Relaxed structures: Pnma CaTiO3(001) on I-42d CuGaSe2(110)

2 cells of CaTiO3(001) on 2 of CuGaSe2(110), with [010] along [1-10]; the film is strained by +3.8% and +1.4% in the plane and −1.7% along its normal. The learned potential PET-MAD placed the film on the substrate, for up to three pairs of terminations. DFT then relaxed up to 6 Å on each side of the interface, with the rest of the substrate held and the rest of the film rigid, and the same atoms of each slab alone.

The interface (28 Ca, 24 Cu, 24 Ga, 84 O, 48 Se and 28 Ti atoms), relaxed in r2SCAN+rVV10:
236
Lattice="4.6083 6.4309 0 -8.9742 6.4309 0 0 0 56" pbc="T T F"
Se -3.401 2.473 7.273
Se -5.584 8.904 7.273
Se -7.938 5.701 7.615
Se -1.146 5.7 7.615
Cu -1.494 3.41 8.218
Ga -5.898 6.819 8.193
Ga 0.893 6.819 8.193
Cu -3.676 9.841 8.218
Cu -6.474 9.459 9.415
Cu 0.317 9.459 9.415
Se 0.098 2.423 9.627
Se -4.485 5.522 9.623
Se 2.306 5.522 9.623
Ga -2.25 6.434 9.612
Ga 4.541 6.435 9.612
Se -2.085 8.853 9.627
Ga -1.067 3.226 11.583
Se -7.863 5.647 11.603
Se -1.071 5.647 11.603
Cu -5.586 6.423 11.568
Cu 1.205 6.423 11.568
Se -5.537 8.832 11.559
Se 1.254 8.832 11.559
Ga -3.25 9.657 11.583
Se -4.448 5.639 13.546
Se 2.343 5.639 13.546
Cu 0 0 13.561
Se 0.021 2.399 13.577
Ga -4.487 3.215 13.561
Ga 2.304 3.215 13.561
Cu -2.183 6.431 13.561
Se -2.161 8.83 13.577
Cu -1.091 3.215 15.539
Se -1.07 5.615 15.524
Ga -5.579 6.431 15.539
Ga 1.213 6.431 15.539
Cu -3.274 9.646 15.539
Se -3.253 12.045 15.524
Se -3.356 2.424 15.555
Se -5.539 8.855 15.555
Ga 0 0 17.517
Se 0.039 2.424 17.502
Cu -4.487 3.215 17.517
Cu 2.304 3.215 17.517
Se -4.466 5.615 17.532
Se 2.326 5.615 17.532
Ga -2.183 6.431 17.517
Se -2.144 8.855 17.502
Ga -1.091 3.215 19.495
Se -7.843 5.639 19.51
Se -1.052 5.639 19.51
Cu -5.579 6.431 19.495
Cu 1.213 6.431 19.495
Se -5.557 8.83 19.48
Se 1.234 8.83 19.48
Ga -3.274 9.646 19.495
Cu 0 0 21.473
Se 0.021 2.399 21.488
Ga -4.487 3.215 21.473
Ga 2.304 3.215 21.473
Se -4.448 5.639 21.458
Se 2.343 5.639 21.458
Cu -2.183 6.431 21.473
Se -2.161 8.83 21.488
Se -1.07 5.615 23.436
Se -3.253 12.045 23.436
Se -3.356 2.424 23.466
Cu -1.091 3.215 23.451
Ga -5.579 6.431 23.451
Ga 1.213 6.431 23.451
Se -5.539 8.855 23.466
Cu -3.274 9.646 23.451
Se 0.043 2.415 25.397
Cu -4.493 3.221 25.424
Cu 2.298 3.217 25.425
Se -4.471 5.61 25.439
Se 2.32 5.605 25.442
Ga -2.187 6.422 25.437
Se -2.142 8.851 25.409
Ga -4.372 12.85 25.436
Ga -1.085 3.205 27.386
Se -7.855 5.634 27.437
Se -1.058 5.63 27.432
Cu -5.575 6.377 27.424
Cu 1.217 6.383 27.426
Se -5.552 8.783 27.361
Se 1.249 8.78 27.351
Ga -3.285 9.64 27.392
Ga -4.476 3.243 29.27
Ga 2.366 3.307 29.285
Se 0.035 2.397 29.369
Se -4.54 5.629 29.42
Cu -2.256 6.372 29.394
Cu 4.529 6.382 29.395
Se -2.182 8.816 29.382
Se 2.236 5.674 29.454
O 0.822 8.944 30.882
O -5.87 9.057 30.896
O -1.256 5.726 31.04
O -3.562 11.996 31.043
Ca -1.588 3.403 31.737
Ca -6.13 6.611 31.721
Ca 0.821 6.467 31.923
Ca -3.596 9.723 31.924
O 0.893 1.644 32.213
Ti -2.473 6.367 32.203
Ti 4.3 6.353 32.218
Ti 1.965 3.188 32.298
O -3.535 4.828 32.285
Ti -0.212 9.643 32.299
O -1.425 8.193 32.443
O 3.081 4.923 32.513
O -1.716 1.273 32.882
O 0.423 4.219 32.894
O -6.171 4.474 32.89
O -4.107 7.438 32.872
O -1.654 5.808 33.766
O -6.209 8.965 33.771
O 0.723 9.162 33.757
O -3.727 12.38 33.752
O -3.622 9.689 34.338
O 0.906 6.518 34.358
Ti 2.077 7.935 34.589
Ti -4.588 8.105 34.585
Ca 0.697 1.695 34.655
Ti -0.227 4.777 34.653
Ca -3.717 4.949 34.66
Ti -2.324 11.318 34.653
Ca -1.063 7.876 34.807
Ca -5.533 11.087 34.821
O -1.256 3.218 34.929
O -5.77 6.343 34.948
O 1.266 4.114 35.706
O 3.298 6.915 35.686
O -3.225 7.296 35.688
O -1.227 10.105 35.7
O -0.935 5.726 36.248
O 1.03 8.482 36.243
O -5.432 8.94 36.242
O -3.46 11.68 36.242
O 1.008 1.539 36.908
O -3.479 4.755 36.908
Ca 1.17 6.286 37.221
Ca -3.317 9.502 37.221
Ti 2.065 3.214 37.282
Ca -1.527 3.357 37.345
Ti -2.422 6.43 37.282
Ti 4.369 6.431 37.282
Ca -6.014 6.572 37.345
Ti -0.118 9.646 37.282
O 3.122 4.888 37.656
O -1.365 8.103 37.656
O -1.374 1.183 38.367
O 0.582 3.902 38.37
O -5.861 4.399 38.367
O -3.906 7.118 38.37
O -3.614 2.79 38.832
O -1.659 5.51 38.83
O -8.101 6.006 38.832
O -6.146 8.726 38.83
O 0.879 6.494 39.545
O -3.608 9.71 39.545
Ca 0.718 1.748 39.857
Ti -0.178 4.822 39.919
Ca -3.769 4.964 39.857
Ti -4.665 8.037 39.919
Ti 2.127 8.038 39.919
Ti -2.36 11.254 39.919
Ca -1.072 7.893 39.98
Ca -5.559 11.108 39.98
O -1.236 3.147 40.293
O -5.723 6.363 40.293
O 1.305 4.13 41.007
O 3.259 6.852 41.004
O -3.183 7.345 41.007
O -1.228 10.067 41.004
O -0.94 5.739 41.465
O 1.012 8.458 41.467
O -5.427 8.954 41.465
O -3.475 11.674 41.467
O 1.008 1.539 42.179
O -3.479 4.755 42.179
Ca 1.17 6.286 42.492
Ca -3.317 9.502 42.492
Ti 2.065 3.214 42.553
Ca -1.527 3.357 42.616
Ti -2.422 6.43 42.553
Ti 4.369 6.431 42.553
Ca -6.014 6.572 42.616
Ti -0.118 9.646 42.553
O 3.122 4.888 42.927
O -1.365 8.103 42.927
O -1.374 1.183 43.638
O 0.582 3.902 43.642
O -5.861 4.399 43.638
O -3.906 7.118 43.642
O -3.622 2.782 44.113
O -1.658 5.507 44.105
O -8.109 5.998 44.113
O -6.145 8.722 44.105
O 0.848 6.483 44.859
O -3.639 9.698 44.859
Ca 0.71 1.775 45.116
Ca -3.777 4.991 45.116
Ti -0.189 4.914 45.201
Ca -1.067 7.923 45.224
Ti -4.676 8.13 45.201
Ti 2.126 8.149 45.234
Ca -5.555 11.139 45.224
Ti -2.361 11.364 45.234
O -1.23 3.112 45.542
O -5.717 6.328 45.542
O 1.363 3.995 46.143
O -3.124 7.211 46.143
O 3.393 6.847 46.151
O -1.094 10.063 46.151
O -0.902 5.541 46.808
O 1.194 8.494 46.807
O -5.389 8.757 46.808
O -3.293 11.709 46.807
O 1.052 1.507 47.69
O -3.435 4.722 47.69
Ca -1.451 3.331 47.829
Ti 1.896 3.394 47.76
Ca -5.938 6.546 47.829
Ti -2.591 6.609 47.76
Ti 4.152 6.553 47.762
Ti -0.335 9.769 47.762
Ca 0.912 6.487 47.981
Ca -3.575 9.703 47.981
O 3.361 4.718 48.058
O -1.126 7.933 48.058
O 0.648 4.164 48.715
O -3.839 7.38 48.715
O 3.021 7.481 48.718
O -1.466 10.697 48.718

The strained slab of Pnma CaTiO3(001) alone (28 Ca, 84 O and 28 Ti atoms), relaxed in r2SCAN+rVV10:
140
Lattice="4.6083 6.4309 0 -8.9742 6.4309 0 0 0 30.72" pbc="T T F"
O -1.042 5.496 6.559
O 1.195 8.625 6.563
O -5.529 8.712 6.559
O -3.292 11.841 6.563
O 0.732 1.718 7.259
Ca -1.297 3.181 7.325
O -3.755 4.933 7.26
Ca -5.784 6.396 7.325
Ti -2.271 6.272 7.529
Ca 1.084 6.357 7.466
Ti -6.758 9.487 7.529
Ti 0.069 9.548 7.533
Ca -3.403 9.572 7.466
Ti -4.418 12.763 7.533
O 3.058 4.918 7.608
O -1.429 8.133 7.608
O 0.533 4.109 8.46
O -3.954 7.324 8.46
O 2.999 7.567 8.462
O -1.488 10.783 8.462
O -3.784 2.795 9.141
O -1.733 5.643 9.134
O -8.271 6.01 9.142
O -6.22 8.859 9.134
O 0.818 6.498 9.757
O -3.669 9.713 9.757
Ca 0.718 1.758 10.056
Ti -0.095 4.851 10.056
Ca -3.769 4.974 10.056
Ti 2.193 8.045 10.087
Ti -4.582 8.067 10.056
Ti -2.294 11.261 10.087
Ca -1.066 7.896 10.161
Ca -5.553 11.112 10.161
O -1.26 3.112 10.402
O -5.747 6.327 10.402
O 1.287 4.113 11.148
O -3.2 7.328 11.148
O 3.245 6.851 11.154
O -1.242 10.066 11.154
O -0.956 5.713 11.665
O 1.006 8.454 11.661
O -5.443 8.929 11.665
O -3.481 11.67 11.661
O 1.012 1.524 12.343
O -3.475 4.739 12.343
Ti 2.069 3.199 12.717
Ca 1.174 6.271 12.656
Ti -2.418 6.415 12.717
Ti 4.373 6.415 12.717
Ca -3.313 9.487 12.656
Ti -0.114 9.631 12.717
Ca -1.523 3.342 12.78
Ca -6.01 6.557 12.78
O 3.126 4.873 13.091
O -1.361 8.088 13.091
O -1.37 1.169 13.802
O 0.585 3.887 13.805
O -5.857 4.384 13.802
O -3.902 7.103 13.805
O -3.61 2.775 14.267
O -1.656 5.495 14.265
O -8.097 5.991 14.267
O -6.143 8.711 14.265
O 0.883 6.479 14.98
O -3.604 9.695 14.98
Ca 0.722 1.734 15.292
Ca -3.765 4.949 15.292
Ti -0.174 4.807 15.354
Ca -1.068 7.878 15.415
Ti -4.661 8.022 15.354
Ti 2.13 8.023 15.354
Ca -5.555 11.093 15.415
Ti -2.357 11.239 15.354
O -1.232 3.132 15.728
O -5.72 6.348 15.728
O 1.308 4.115 16.442
O 3.263 6.837 16.439
O -3.179 7.33 16.442
O -1.224 10.052 16.439
O -0.937 5.724 16.9
O 1.015 8.443 16.902
O -5.424 8.939 16.9
O -3.472 11.659 16.902
O 1.012 1.524 17.614
O -3.475 4.739 17.614
Ca 1.174 6.271 17.927
Ca -3.313 9.487 17.927
Ti 2.069 3.199 17.988
Ti -2.418 6.415 17.988
Ti 4.373 6.415 17.988
Ti -0.114 9.631 17.988
Ca -1.523 3.342 18.051
Ca -6.01 6.557 18.051
O 3.126 4.873 18.362
O -1.361 8.088 18.362
O -1.37 1.169 19.073
O 0.585 3.887 19.077
O -5.857 4.384 19.073
O -3.902 7.103 19.077
O -3.618 2.767 19.547
O -1.654 5.492 19.54
O -8.105 5.983 19.547
O -6.141 8.707 19.54
O 0.851 6.468 20.294
O -3.636 9.683 20.294
Ca 0.714 1.76 20.551
Ti -0.185 4.899 20.636
Ca -3.773 4.976 20.551
Ti -4.672 8.115 20.636
Ca -1.064 7.908 20.66
Ti 2.129 8.134 20.669
Ca -5.551 11.123 20.66
Ti -2.358 11.349 20.669
O -1.226 3.097 20.977
O -5.713 6.313 20.977
O 1.367 3.98 21.578
O 3.396 6.832 21.586
O -3.12 7.196 21.578
O -1.091 10.048 21.586
O -0.899 5.526 22.243
O 1.198 8.479 22.242
O -5.386 8.742 22.243
O -3.289 11.694 22.242
O 1.056 1.492 23.125
O -3.431 4.707 23.125
Ti 1.9 3.379 23.195
Ti 4.156 6.538 23.197
Ti -2.587 6.594 23.195
Ti -0.331 9.754 23.197
Ca -1.447 3.316 23.264
Ca -5.934 6.531 23.264
Ca 0.916 6.472 23.416
Ca -3.571 9.688 23.416
O 3.365 4.703 23.493
O -1.122 7.918 23.493
O 0.652 4.149 24.15
O -3.835 7.365 24.15
O 3.024 7.466 24.153
O -1.463 10.682 24.153
